Relaxed structures from a DFT study of Al in place of Hf at the 180° domain wall on (010) in polar orthorhombic (Pca21) Hf0.5Zr0.5O2

They can include metastable forms and reference structures, such as a clean host or a free molecule. Learned potentials proposed many of the starting structures, and made any amorphous part.

The defect with the wall at one place (AlHf35O144Zr36, charge -1), relaxed in r2SCAN+rVV10:
216
Lattice="5.1317 5.1459 0 -5.1317 5.1459 0 -0.1267 0.0529 44.6386" pbc="T T T"
O -1.264 4.012 0.001
O 3.868 4.012 0.001
Hf 0.027 2.517 1.158
Zr -2.502 5.239 1.178
Zr 2.629 5.239 1.178
Hf 0.027 7.663 1.158
O -0.791 0.81 2.217
O 1.77 1.901 2.181
O -0.791 5.956 2.217
O 1.77 7.047 2.181
O -0.892 3.411 2.724
O -0.892 8.557 2.724
O -3.458 4.447 2.77
O 1.674 4.448 2.77
Zr -2.611 2.742 3.797
Zr 2.52 2.742 3.797
Hf -0.047 5.037 3.813
Hf -0.047 10.183 3.813
O -1.304 1.423 4.798
O -3.887 6.361 4.794
O 1.244 6.361 4.794
O -1.304 6.569 4.798
O 1.25 3.789 5.154
O -1.298 3.994 5.151
O 3.834 3.994 5.151
O 1.25 8.936 5.154
Hf -0.048 2.463 6.127
Zr -2.611 5.316 6.138
Zr 2.521 5.316 6.138
Hf -0.048 7.609 6.127
O 1.707 1.889 7.15
O -0.856 5.953 7.19
O 4.276 5.953 7.19
O 1.707 7.035 7.15
O -0.793 3.365 7.75
O -0.793 8.511 7.75
O -3.368 4.473 7.778
O 1.764 4.473 7.778
Zr -2.553 2.703 8.764
Zr 2.579 2.703 8.764
Hf -0.001 5.067 8.779
Hf -0.001 10.213 8.779
O -1.23 1.484 9.876
O -3.81 6.29 9.859
O 1.322 6.29 9.859
O -1.23 6.63 9.876
O 1.215 3.659 10.027
O -1.336 4.108 10.036
O 3.796 4.108 10.036
O 1.215 8.805 10.027
Hf -0.108 2.598 11.205
Zr -2.679 5.185 11.201
Zr 2.453 5.185 11.201
Hf -0.108 7.744 11.205
O 1.174 1.55 12.434
O -1.403 3.615 12.438
O -3.987 4.161 12.432
O 1.145 4.161 12.432
O -1.379 6.227 12.446
O 3.752 6.227 12.446
O 1.174 6.696 12.434
O -1.402 8.761 12.438
Zr 2.46 2.581 13.703
Hf -0.112 5.188 13.701
Hf 5.02 5.188 13.701
Zr 2.46 7.727 13.703
O 1.114 3.671 14.84
O -1.437 4.109 14.849
O 3.695 4.109 14.849
O 1.114 8.817 14.84
O 1.042 1.152 15.002
O 1.042 6.298 15.002
O -1.509 6.62 15.015
O 3.622 6.62 15.015
Hf -0.207 2.71 16.119
Zr -2.787 5.066 16.135
Zr 2.345 5.066 16.134
Hf -0.207 7.856 16.119
O -1.993 3.285 17.086
O 3.139 3.286 17.087
O 0.564 4.424 17.114
O 0.564 9.57 17.115
O 0.663 1.826 17.696
O -1.898 5.88 17.735
O 3.233 5.88 17.735
O 0.663 6.971 17.696
Hf -0.131 0.175 18.776
Hf -0.13 5.321 18.775
Zr -2.698 7.592 18.766
Zr 2.434 7.591 18.765
O 1.118 3.796 19.697
O -1.431 3.965 19.693
O 3.701 3.967 19.696
O 1.118 8.941 19.699
O 1.132 1.236 20.097
O 1.131 6.384 20.098
O -1.416 6.524 20.101
O 3.715 6.526 20.101
Hf -0.147 2.76 21.072
Zr -2.712 5.006 21.076
Zr 2.415 5.009 21.084
Hf -0.148 7.902 21.073
O -2.015 3.237 21.998
O 3.113 3.236 21.992
O 0.532 4.489 22.018
O 0.548 9.624 22.028
O 0.572 1.893 22.721
O 0.559 7.049 22.733
O -1.991 5.819 22.751
O 3.142 5.829 22.753
Hf -0.124 0.192 23.734
Hf -0.138 5.328 23.75
Zr -2.684 7.568 23.733
Zr 2.435 7.591 23.743
O 1.129 3.802 24.614
O -1.424 3.948 24.642
O 3.722 3.94 24.603
O 1.126 8.968 24.674
O -1.395 1.367 25.058
O -3.983 6.392 25.069
O 1.146 6.394 25.062
O -1.402 6.506 25.076
Hf -0.115 2.735 26.048
Zr 2.432 4.987 25.972
Hf -0.137 7.93 26.048
Zr -2.724 5.013 26.066
O -2.011 3.226 26.902
O 3.065 3.194 26.873
O 0.555 4.467 26.93
O 0.463 9.656 27.032
O 0.504 1.822 27.745
O -1.906 5.795 27.708
O 3.114 5.786 27.665
O 0.627 7.07 27.678
Al 4.765 5.4 28.406
Hf 0.025 5.36 28.655
Zr -2.594 7.535 28.667
Zr 2.569 7.599 28.665
O -1.189 9.121 29.421
O -1.226 3.929 29.523
O 1.315 3.872 29.507
O -3.775 3.814 29.584
O -1.178 1.309 29.884
O 1.325 6.412 29.999
O -1.216 6.515 29.979
O -3.749 6.514 30.11
Zr -2.57 5.015 30.841
Zr 2.648 5.008 30.835
Hf 0.044 7.97 30.829
Hf 0.042 2.757 30.851
O -1.855 3.224 31.815
O 0.722 4.487 31.846
O -1.849 8.401 31.79
O -4.438 4.509 31.879
O 0.635 1.959 32.63
O -1.9 5.812 32.609
O 3.256 5.816 32.591
O 0.663 7.087 32.571
Hf -0.006 0.213 33.536
Hf -0.007 5.351 33.491
Zr -2.576 7.59 33.492
Zr 2.556 7.591 33.497
O -3.858 3.834 34.479
O 1.275 3.838 34.475
O -1.276 3.954 34.465
O -1.283 9.098 34.462
O -1.302 1.386 34.91
O -3.869 6.408 34.917
O 1.25 6.398 34.893
O -1.297 6.537 34.9
Hf -0.009 2.779 35.792
Zr -2.569 5.019 35.799
Zr 2.551 5.019 35.8
Hf -0.011 7.917 35.792
O -1.864 3.27 36.793
O -4.446 4.48 36.817
O 0.687 4.479 36.82
O -1.866 8.415 36.792
O 0.64 1.922 37.513
O -1.909 5.832 37.535
O 3.218 5.83 37.538
O 0.646 7.063 37.507
Hf -0.058 0.194 38.46
Hf -0.058 5.341 38.464
Zr -2.627 7.6 38.452
Zr 2.507 7.599 38.453
O 1.213 3.814 39.458
O -1.334 3.978 39.454
O 3.797 3.977 39.453
O 1.213 8.959 39.456
O -1.347 1.425 39.835
O -3.927 6.363 39.827
O 1.204 6.364 39.828
O -1.347 6.571 39.833
Hf -0.042 2.753 40.767
Zr -2.609 5.039 40.783
Zr 2.523 5.039 40.784
Hf -0.042 7.9 40.766
O -1.701 3.386 41.884
O -4.266 4.323 41.933
O 0.866 4.323 41.934
O -1.701 8.532 41.884
O 0.667 1.8 42.373
O -1.896 5.911 42.414
O 3.235 5.911 42.415
O 0.667 6.946 42.373
Hf -0.176 0.108 43.411
Zr 2.347 2.566 43.383
Hf -0.176 5.254 43.411
Zr 2.347 7.711 43.382
O -1.428 1.583 44.602
O 1.157 3.779 44.634
O -4.009 6.262 44.632
O 1.122 6.262 44.632
O -1.428 6.729 44.602
O 1.157 8.925 44.634

The defect with the wall at one place (AlHf35O144Zr36, charge -1), relaxed in r2SCAN+rVV10:
216
Lattice="5.1317 5.1459 0 -5.1317 5.1459 0 -0.1267 0.0529 44.6386" pbc="T T T"
O -1.247 1.52 0.005
O -1.279 3.997 0.005
O 3.852 3.997 0.005
O -3.83 6.203 0.038
O 1.301 6.203 0.037
O -1.247 6.666 0.005
Hf 0.062 2.526 1.221
Zr -2.461 5.225 1.248
Zr 2.671 5.226 1.249
Hf 0.062 7.672 1.221
O 1.799 1.893 2.214
O 1.8 7.039 2.213
O -0.765 0.827 2.258
O -0.765 5.973 2.256
O -0.938 3.451 2.719
O -0.938 8.597 2.719
O -3.503 4.416 2.769
O 1.628 4.416 2.769
Zr 2.521 2.748 3.854
Zr -2.611 2.75 3.853
Hf -0.047 5.035 3.871
Hf -0.045 10.181 3.872
O -1.287 1.425 4.809
O -3.869 6.365 4.803
O 1.263 6.367 4.8
O -1.287 6.57 4.807
O 1.251 3.816 5.186
O -1.297 3.972 5.183
O 3.834 3.974 5.182
O 1.251 8.96 5.186
Hf -0.019 2.45 6.174
Zr -2.581 5.337 6.185
Zr 2.546 5.34 6.177
Hf -0.02 7.591 6.174
O -0.723 0.729 7.132
O 1.844 1.962 7.096
O -0.706 5.863 7.122
O 1.84 7.107 7.103
O -0.741 3.305 7.826
O -3.323 4.514 7.846
O 1.809 4.524 7.844
O -0.754 8.461 7.814
Zr -2.607 2.756 8.842
Zr 2.512 2.779 8.832
Hf -0.034 5.021 8.849
Hf -0.048 10.157 8.833
O -3.893 6.405 9.704
O 1.254 6.398 9.743
O -1.3 6.548 9.715
O -1.297 1.382 9.774
O 1.23 3.84 10.174
O -1.318 3.955 10.16
O 3.812 3.957 10.167
O 1.224 8.98 10.156
Hf -0.034 2.418 11.149
Zr -2.602 5.36 11.073
Hf -0.056 7.614 11.148
Zr 2.553 5.336 11.167
O 1.894 2.008 11.974
O -0.727 5.882 12.031
O 1.839 7.122 12.002
O -0.638 0.692 12.134
O -0.8 3.28 12.776
O -3.288 4.563 12.763
O 1.734 4.553 12.806
O -0.676 8.526 12.843
Al -4.938 4.948 13.507
Zr -2.739 2.749 13.764
Zr 2.425 2.813 13.767
Hf -0.194 4.989 13.755
O 1.018 1.226 14.522
O 1.056 6.418 14.625
O -1.485 6.477 14.608
O 3.604 6.537 14.687
O 1.009 9.037 14.982
O 1.047 3.831 15.077
O -1.494 3.939 15.098
O 3.581 3.838 15.207
Hf -0.214 2.379 15.93
Zr -2.818 5.34 15.936
Zr 2.4 5.332 15.942
Hf -0.212 7.592 15.951
O 1.671 1.944 16.895
O 1.675 7.119 16.922
O 4.259 5.846 16.987
O -0.901 5.867 16.952
O -0.835 3.266 17.666
O -3.428 4.528 17.686
O 1.728 4.533 17.705
O -0.807 8.394 17.725
Zr -2.717 2.753 18.595
Zr 2.414 2.754 18.591
Hf -0.155 5.002 18.59
Hf -0.156 10.14 18.634
O 1.121 1.241 19.578
O 1.113 6.385 19.582
O -1.436 6.52 19.592
O 3.697 6.523 19.597
O 1.137 3.794 19.992
O -1.41 3.968 19.985
O 3.71 3.959 20.008
O 1.141 8.945 20.002
Hf -0.16 2.442 20.901
Zr -2.722 5.319 20.911
Zr 2.398 5.32 20.911
Hf -0.163 7.581 20.901
O 1.6 1.874 21.96
O -0.96 5.945 22.002
O 4.171 5.944 22
O 1.598 7.02 21.962
O -0.833 3.346 22.567
O -3.402 4.473 22.601
O 1.725 4.469 22.598
O -0.826 8.487 22.574
Zr -2.604 2.694 23.538
Zr 2.53 2.693 23.537
Hf -0.051 5.057 23.558
Hf -0.051 10.203 23.553
O -1.301 1.468 24.687
O -3.883 6.288 24.676
O 1.249 6.288 24.677
O -1.301 6.613 24.688
O 1.195 3.657 24.837
O -1.357 4.089 24.845
O 3.774 4.09 24.844
O 1.195 8.803 24.839
Hf -0.123 2.569 25.971
Zr -2.693 5.19 25.971
Zr 2.439 5.189 25.971
Hf -0.123 7.716 25.971
O 1.149 1.549 27.243
O 1.149 6.695 27.244
O -1.346 3.605 27.26
O -3.93 4.156 27.257
O 1.202 4.156 27.256
O -1.405 6.212 27.254
O 3.727 6.212 27.253
O -1.346 8.752 27.26
Hf -0.099 5.176 28.471
Hf 5.032 5.176 28.471
Zr -2.663 7.731 28.475
Zr 2.469 7.732 28.475
O 1.139 3.669 29.652
O -1.414 4.113 29.658
O 3.718 4.113 29.658
O 1.139 8.815 29.653
O -1.528 1.484 29.83
O -4.108 6.291 29.814
O 1.024 6.291 29.814
O -1.528 6.63 29.831
Hf -0.198 2.71 30.898
Zr -2.776 5.071 30.912
Zr 2.356 5.071 30.911
Hf -0.198 7.856 30.898
O -1.975 3.293 31.897
O 3.157 3.293 31.897
O 0.58 4.424 31.923
O 0.58 9.57 31.924
O 0.653 1.841 32.51
O -1.909 5.873 32.55
O 3.222 5.873 32.55
O 0.653 6.987 32.51
Zr -2.693 7.597 33.544
Zr 2.438 7.597 33.544
Hf -0.126 0.179 33.555
Hf -0.126 5.325 33.555
O 1.136 3.803 34.51
O -1.413 3.969 34.508
O 3.719 3.969 34.508
O 1.136 8.949 34.51
O -1.416 1.391 34.91
O -4 6.383 34.906
O 1.132 6.383 34.906
O -1.416 6.536 34.91
Hf -0.131 2.76 35.853
Zr -2.698 5.018 35.861
Zr 2.433 5.018 35.861
Hf -0.131 7.906 35.853
O -1.98 3.257 36.818
O 0.574 4.475 36.843
O -1.98 8.403 36.818
O 0.574 9.621 36.843
O 0.577 1.904 37.531
O 0.577 7.05 37.531
O -1.978 5.828 37.557
O 3.154 5.828 37.557
Hf -0.123 0.188 38.521
Hf -0.123 5.334 38.521
Zr -2.69 7.592 38.514
Zr 2.442 7.592 38.514
O 1.146 3.81 39.472
O -1.403 3.966 39.47
O 3.729 3.966 39.47
O 1.146 8.956 39.472
O -1.396 1.405 39.864
O -3.979 6.37 39.861
O 1.153 6.37 39.861
O -1.396 6.551 39.864
Hf -0.1 2.75 40.819
Zr -2.667 5.032 40.837
Zr 2.465 5.032 40.837
Hf -0.1 7.896 40.819
O -1.843 3.317 41.849
O -1.843 8.464 41.849
O -4.412 4.389 41.893
O 0.72 4.389 41.893
O 0.63 1.848 42.436
O 0.63 6.994 42.436
O -1.933 5.86 42.472
O 3.199 5.86 42.472
Hf -0.161 0.126 43.48
Hf -0.161 5.272 43.481
Zr -2.762 7.685 43.463
Zr 2.369 7.684 43.463
O 1.14 3.781 44.632
O 1.14 8.927 44.632

The defect with the wall at one place (AlHf35O144Zr36, charge -1), relaxed in r2SCAN+rVV10:
216
Lattice="5.1317 5.1459 0 -5.1317 5.1459 0 -0.1267 0.0529 44.6386" pbc="T T T"
O -1.215 1.354 0.231
O -3.798 6.373 0.229
O 1.334 6.373 0.229
O -1.215 6.5 0.231
Hf 0.058 2.746 1.169
Zr -2.507 4.987 1.177
Zr 2.624 4.987 1.177
Hf 0.058 7.892 1.169
O -1.816 3.222 2.119
O -4.395 4.467 2.145
O 0.737 4.467 2.145
O -1.816 8.368 2.119
O 0.736 1.888 2.855
O -1.818 5.802 2.88
O 3.313 5.802 2.881
O 0.736 7.034 2.855
Hf 0.045 0.172 3.849
Hf 0.045 5.318 3.849
Zr -2.522 7.565 3.842
Zr 2.61 7.565 3.842
O 1.306 3.8 4.772
O -1.244 3.933 4.768
O 3.888 3.933 4.769
O 1.306 8.946 4.772
O -1.237 1.357 5.197
O -3.819 6.377 5.195
O 1.313 6.377 5.195
O -1.237 6.503 5.197
Hf 0.034 2.749 6.145
Hf 0.034 7.896 6.145
Zr -2.531 4.991 6.155
Zr 2.601 4.991 6.154
O -1.84 3.224 7.085
O -4.418 4.472 7.111
O 0.713 4.472 7.11
O -1.84 8.371 7.085
O 0.72 1.89 7.821
O -1.834 5.808 7.847
O 3.297 5.808 7.846
O 0.72 7.036 7.821
Hf 0.028 0.176 8.825
Hf 0.029 5.322 8.824
Zr -2.539 7.57 8.82
Zr 2.593 7.568 8.819
O 1.286 3.804 9.737
O -1.263 3.937 9.733
O 3.869 3.939 9.736
O 1.286 8.949 9.739
O -1.251 1.361 10.164
O -3.832 6.381 10.161
O 1.298 6.383 10.162
O -1.25 6.505 10.164
Hf 0.019 2.756 11.122
Zr -2.546 4.992 11.127
Zr 2.581 4.996 11.135
Hf 0.018 7.897 11.122
O -1.86 8.372 12.046
O -1.855 3.227 12.053
O -4.426 4.472 12.083
O 0.69 4.483 12.073
O 0.718 1.888 12.782
O -1.846 5.81 12.812
O 3.287 5.82 12.814
O 0.705 7.043 12.793
Hf 0.023 0.186 13.793
Hf 0.009 5.322 13.809
Zr -2.538 7.564 13.793
Zr 2.581 7.585 13.802
O 1.273 3.795 14.684
O -1.28 3.944 14.71
O 3.865 3.937 14.671
O 1.271 8.961 14.741
O -1.251 1.363 15.121
O -3.839 6.387 15.134
O 1.29 6.388 15.125
O -1.258 6.503 15.138
Zr 2.574 4.984 16.046
Hf 0.027 2.731 16.119
Zr -2.58 5.009 16.136
Hf 0.005 7.926 16.119
O -1.866 3.225 16.98
O 0.7 4.461 17.009
O -1.92 8.339 16.951
O 0.607 9.652 17.108
O 3.257 5.788 17.737
O 0.647 1.818 17.82
O -1.769 5.796 17.78
O 0.768 7.064 17.751
Al -0.23 0.251 18.485
Zr -2.434 2.455 18.743
Hf 0.155 5.358 18.733
Zr -2.467 7.535 18.745
O -1.06 9.125 19.509
O -1.098 3.933 19.613
O 1.443 3.872 19.596
O -3.646 3.812 19.676
O -1.053 1.315 19.967
O 1.451 6.41 20.082
O -1.089 6.519 20.058
O -3.623 6.514 20.197
Hf 0.169 2.759 20.943
Zr -2.443 5.018 20.934
Zr 2.776 5.011 20.926
Hf 0.17 7.971 20.921
O -1.724 3.231 21.915
O 0.851 4.488 21.944
O -1.72 8.406 21.887
O -4.31 4.509 21.978
O 0.762 1.959 22.724
O -1.773 5.821 22.703
O 3.382 5.824 22.684
O 0.79 7.087 22.664
Hf 0.112 0.216 23.635
Zr -2.458 2.451 23.596
Hf 0.112 5.354 23.59
Zr -2.458 7.597 23.591
O -3.744 3.839 24.586
O 1.389 3.843 24.582
O -1.162 3.962 24.571
O -1.169 9.105 24.567
O -1.188 1.391 25.013
O -3.756 6.416 25.021
O 1.363 6.406 24.998
O -1.184 6.542 25.004
Hf 0.101 2.787 25.902
Zr -2.458 5.025 25.908
Zr 2.662 5.025 25.909
Hf 0.099 7.926 25.902
O -1.771 3.268 26.895
O -4.355 4.498 26.919
O 0.778 4.498 26.922
O -1.773 8.414 26.894
O 0.746 1.936 27.634
O 0.752 7.078 27.628
O -1.804 5.836 27.657
O 3.322 5.833 27.659
Hf 0.058 0.211 28.581
Hf 0.059 5.358 28.585
Zr -2.509 7.604 28.572
Zr 2.625 7.603 28.573
O -3.803 3.841 29.546
O 1.329 3.841 29.547
O -1.22 3.97 29.543
O -1.221 9.115 29.543
O -1.235 1.398 29.973
O -3.817 6.413 29.97
O 1.314 6.414 29.97
O -1.235 6.545 29.972
Hf 0.047 2.787 30.879
Zr -2.52 5.031 30.885
Zr 2.613 5.031 30.885
Hf 0.046 7.934 30.879
O -1.827 3.27 31.861
O -4.405 4.503 31.887
O 0.726 4.503 31.887
O -1.827 8.416 31.861
O 0.704 1.935 32.597
O -1.851 5.84 32.621
O 3.281 5.84 32.622
O 0.704 7.081 32.597
Zr -2.554 7.607 33.55
Zr 2.578 7.607 33.55
Hf 0.013 0.214 33.559
Hf 0.013 5.36 33.559
O -3.851 3.844 34.513
O 1.281 3.844 34.513
O -1.269 3.974 34.509
O -1.269 9.12 34.509
O -1.278 1.401 34.938
O -3.86 6.417 34.936
O 1.271 6.417 34.936
O -1.278 6.547 34.938
Hf 0.001 2.791 35.855
Zr -2.565 5.034 35.862
Zr 2.567 5.034 35.862
Hf 0.001 7.937 35.855
O -1.873 3.271 36.826
O -1.873 8.417 36.826
O -4.452 4.508 36.853
O 0.68 4.508 36.853
O 0.665 1.937 37.562
O -1.89 5.845 37.587
O 3.242 5.845 37.588
O 0.665 7.083 37.562
Hf -0.026 0.218 38.535
Hf -0.026 5.364 38.535
Zr -2.593 7.61 38.527
Zr 2.539 7.61 38.527
O -3.892 3.847 39.479
O 1.24 3.847 39.479
O -1.31 3.978 39.475
O -1.31 9.124 39.475
O -1.314 1.404 39.904
O -3.896 6.421 39.902
O 1.236 6.421 39.902
O -1.314 6.55 39.904
Hf -0.037 2.795 40.831
Zr -2.603 5.037 40.839
Zr 2.529 5.037 40.839
Hf -0.037 7.941 40.831
O -1.912 3.273 41.792
O -4.49 4.514 41.818
O 0.642 4.514 41.818
O -1.912 8.419 41.792
O 0.634 1.939 42.528
O 0.634 7.085 42.528
O -1.921 5.85 42.553
O 3.211 5.85 42.553
Hf -0.057 0.222 43.511
Hf -0.057 5.367 43.511
Zr -2.624 7.614 43.504
Zr 2.508 7.614 43.504
O 1.206 3.85 44.444
O -1.344 3.982 44.441
O 3.788 3.982 44.441
O 1.206 8.996 44.444

The defect with the wall at one place (AlHf35O144Zr36, charge -1), relaxed in r2SCAN+rVV10:
216
Lattice="5.1317 5.1459 0 -5.1317 5.1459 0 -0.1267 0.0529 44.6386" pbc="T T T"
O -3.806 6.195 0.012
O 1.326 6.195 0.012
Hf 0.087 2.515 1.195
Zr -2.44 5.213 1.222
Zr 2.692 5.213 1.222
Hf 0.087 7.661 1.195
O -0.743 0.812 2.232
O 1.819 1.873 2.191
O -0.743 5.958 2.232
O 1.819 7.019 2.191
O -0.918 3.435 2.691
O -3.482 4.397 2.741
O 1.65 4.397 2.741
O -0.918 8.581 2.691
Zr -2.587 2.73 3.826
Zr 2.544 2.73 3.826
Hf -0.024 5.017 3.842
Hf -0.024 10.163 3.842
O -1.265 1.406 4.782
O -3.847 6.345 4.776
O 1.285 6.345 4.775
O -1.266 6.552 4.781
O 1.273 3.792 5.157
O -1.274 3.955 5.154
O 3.858 3.955 5.154
O 1.274 8.938 5.157
Hf 0.002 2.427 6.142
Hf 0.002 7.573 6.143
Zr -2.563 5.313 6.153
Zr 2.569 5.314 6.152
O -0.704 0.707 7.106
O 1.851 1.931 7.079
O -0.702 5.851 7.102
O 1.851 7.078 7.079
O -0.731 3.291 7.785
O -3.304 4.492 7.811
O 1.825 4.491 7.809
O -0.73 8.437 7.785
Zr -2.579 2.735 8.803
Zr 2.551 2.736 8.803
Hf -0.017 4.995 8.805
Hf -0.017 10.143 8.808
O -1.269 1.376 9.731
O -3.856 6.36 9.722
O 1.278 6.358 9.719
O -1.273 6.517 9.722
O 1.253 3.786 10.119
O -1.291 3.948 10.127
O 3.837 3.951 10.122
O 1.256 8.931 10.121
Hf -0.021 2.438 11.11
Zr -2.587 5.302 11.117
Zr 2.537 5.301 11.119
Hf -0.02 7.569 11.102
O 1.776 1.884 12.064
O -0.792 5.89 12.11
O 4.321 5.914 12.127
O 1.772 7.031 12.077
O -0.749 3.312 12.732
O -3.34 4.429 12.727
O 1.785 4.446 12.725
O -0.75 8.469 12.696
Hf 0.033 10.188 13.729
Zr -2.532 2.685 13.763
Zr 2.591 2.689 13.753
Hf 0.021 5.058 13.774
O -3.756 6.256 14.711
O 1.383 6.267 14.773
O -1.175 6.643 14.806
O -1.214 1.47 14.895
O 3.81 4.122 14.931
O 1.224 3.654 14.991
O -1.345 4.121 14.978
O 1.237 8.799 15.029
Hf -0.118 2.625 16.189
Zr -2.761 5.155 16.21
Zr 2.519 5.183 16.198
Hf -0.13 7.761 16.191
O 1.327 1.609 17.196
O -1.63 8.677 17.196
O -1.552 3.583 17.32
O 1.264 6.71 17.342
O 1.039 4.172 17.364
O -1.309 6.2 17.39
O -4.214 4.238 17.45
O 3.896 6.147 17.549
Zr 2.456 2.546 18.588
Hf -0.083 5.215 18.64
Al 5.038 5.193 18.634
Zr 2.507 7.667 18.681
O 3.903 4.154 19.647
O 0.954 1.086 19.756
O 1.251 3.671 19.799
O -1.328 4.098 19.77
O 1.036 6.285 19.935
O 1.313 8.768 19.87
O -1.541 6.634 19.976
O 3.547 6.672 20.126
Hf -0.149 2.733 21.001
Zr -2.781 5.094 20.983
Zr 2.471 5.059 20.989
Hf -0.142 7.887 20.974
O 3.227 3.329 21.971
O 0.661 4.444 22.034
O 0.603 9.601 22.033
O -1.88 3.367 22.057
O 0.731 1.835 22.571
O 0.674 7.033 22.625
O -1.883 5.898 22.653
O 3.233 5.88 22.698
Hf -0.096 5.345 23.621
Zr -2.646 7.616 23.618
Zr 2.471 7.62 23.629
Hf -0.096 0.204 23.656
O 1.178 3.821 24.607
O -1.369 3.996 24.629
O 3.761 3.981 24.604
O 1.176 8.978 24.613
O 1.163 1.271 25
O -1.384 1.414 25.027
O 1.153 6.401 25.015
O -1.394 6.562 25.015
Hf -0.098 2.791 25.938
Zr -2.667 5.042 25.941
Zr 2.462 5.036 25.935
Hf -0.1 7.925 25.935
O -1.963 3.277 26.917
O 0.599 4.501 26.94
O -1.962 8.419 26.909
O 0.588 9.65 26.931
O 0.589 1.933 27.64
O 0.584 7.082 27.645
O -1.965 5.838 27.667
O 3.16 5.836 27.666
Hf -0.099 0.213 28.602
Hf -0.097 5.359 28.606
Zr -2.663 7.602 28.593
Zr 2.468 7.6 28.594
O 1.179 3.841 29.547
O -1.37 3.966 29.544
O 3.761 3.965 29.543
O 1.178 8.988 29.544
O -1.379 1.394 29.977
O -3.962 6.412 29.974
O 1.17 6.412 29.977
O -1.38 6.541 29.978
Hf -0.094 2.783 30.885
Zr -2.662 5.027 30.89
Zr 2.471 5.026 30.891
Hf -0.094 7.929 30.885
O -1.968 3.26 31.848
O -1.967 8.407 31.848
O 0.588 4.5 31.874
O 0.587 9.647 31.873
O 0.581 1.932 32.59
O -1.973 5.827 32.615
O 3.16 5.827 32.615
O 0.58 7.079 32.59
Zr -2.66 7.594 33.546
Zr 2.472 7.594 33.546
Hf -0.094 0.208 33.556
Hf -0.094 5.354 33.555
O 1.181 3.835 34.487
O -1.368 3.959 34.485
O 3.763 3.959 34.485
O 1.181 8.981 34.487
O -1.372 1.389 34.919
O -3.954 6.405 34.916
O 1.178 6.405 34.916
O -1.372 6.535 34.92
Hf -0.088 2.776 35.836
Zr -2.655 5.021 35.843
Zr 2.477 5.021 35.843
Hf -0.088 7.922 35.836
O -1.951 3.259 36.797
O -4.528 4.49 36.822
O 0.604 4.49 36.822
O -1.951 8.405 36.797
O 0.595 1.92 37.526
O 0.595 7.066 37.526
O -1.958 5.828 37.551
O 3.174 5.828 37.551
Hf -0.092 0.196 38.504
Hf -0.092 5.342 38.504
Zr -2.658 7.595 38.497
Zr 2.474 7.595 38.497
O 1.178 3.817 39.452
O -1.369 3.967 39.45
O 3.762 3.967 39.45
O 1.178 8.963 39.452
O -1.365 1.406 39.849
O -3.947 6.375 39.845
O 1.185 6.375 39.845
O -1.365 6.552 39.849
Hf -0.069 2.753 40.798
Zr -2.636 5.032 40.814
Zr 2.496 5.032 40.814
Hf -0.069 7.899 40.798
O -1.813 3.319 41.829
O -1.813 8.465 41.829
O -4.38 4.39 41.873
O 0.752 4.39 41.873
O 0.652 1.849 42.417
O 0.652 6.995 42.417
O -1.908 5.86 42.452
O 3.224 5.86 42.452
Zr -2.735 7.681 43.438
Zr 2.396 7.681 43.438
Hf -0.138 0.122 43.456
Hf -0.137 5.268 43.456
O -1.352 1.565 44.623
O 1.167 3.773 44.612
O -1.38 4.042 44.617
O 3.752 4.042 44.617
O -1.352 6.711 44.623
O 1.167 8.919 44.612
